Relaxed crystal structures

Tl3PmSe3 (P21/m), relaxed in r2SCAN+rVV10:
{"group": "P2_1/m", "cell": {"a": 8.869, "b": 4.267, "c": 12.213, "beta": 98.51}, "sites": [["Tl", "2e", 0.099, 0.25, 0.3501], ["Tl", "2e", 0.1867, 0.25, 0.8523], ["Tl", "2e", 0.6723, 0.25, 0.8882], ["Pm", "2e", 0.6087, 0.25, 0.3823], ["Se", "2e", 0.1637, 0.25, 0.602], ["Se", "2e", 0.5721, 0.25, 0.1421], ["Se", "2e", 0.6222, 0.25, 0.6245]]}

Y2Si3O9 (P63/mcm), relaxed in r2SCAN+rVV10:
{"group": "P6_3/mcm", "cell": {"a": 6.491, "c": 10.157}, "sites": [["Y", "4d", "1/3", "2/3", 0], ["Si", "6g", 0.2642, 0, 0.25], ["O", "6g", 0.7679, 0, 0.25], ["O", "12k", 0.3982, 0, 0.1155]]}

Ca2BiF (Cmcm), relaxed in r2SCAN+rVV10:
{"group": "Cmcm", "cell": {"a": 4.388, "b": 13.411, "c": 6.742}, "sites": [["Ca", "4a", 0, 0, 0], ["Ca", "4c", 0, 0.3048, 0.25], ["Bi", "4c", 0, 0.6256, 0.25], ["F", "4c", 0, 0.8874, 0.25]]}

Zn2Al2S5 (P21), relaxed in r2SCAN+rVV10:
{"group": "P2_1", "cell": {"a": 6.465, "b": 6.111, "c": 9.837, "beta": 109.13}, "sites": [["Zn", "2a", 0.0303, 0, 0.3886], ["Zn", "2a", 0.2409, 0.9855, 0.809], ["Al", "2a", 0.1621, 0.4992, 0.0001], ["Al", "2a", 0.3715, 0.4966, 0.3969], ["S", "2a", 0.0391, 0.6143, 0.4003], ["S", "2a", 0.1668, 0.1283, 0.0067], ["S", "2a", 0.2481, 0.6098, 0.8095], ["S", "2a", 0.3771, 0.1267, 0.4032], ["S", "2a", 0.4269, 0.6275, 0.1986]]}
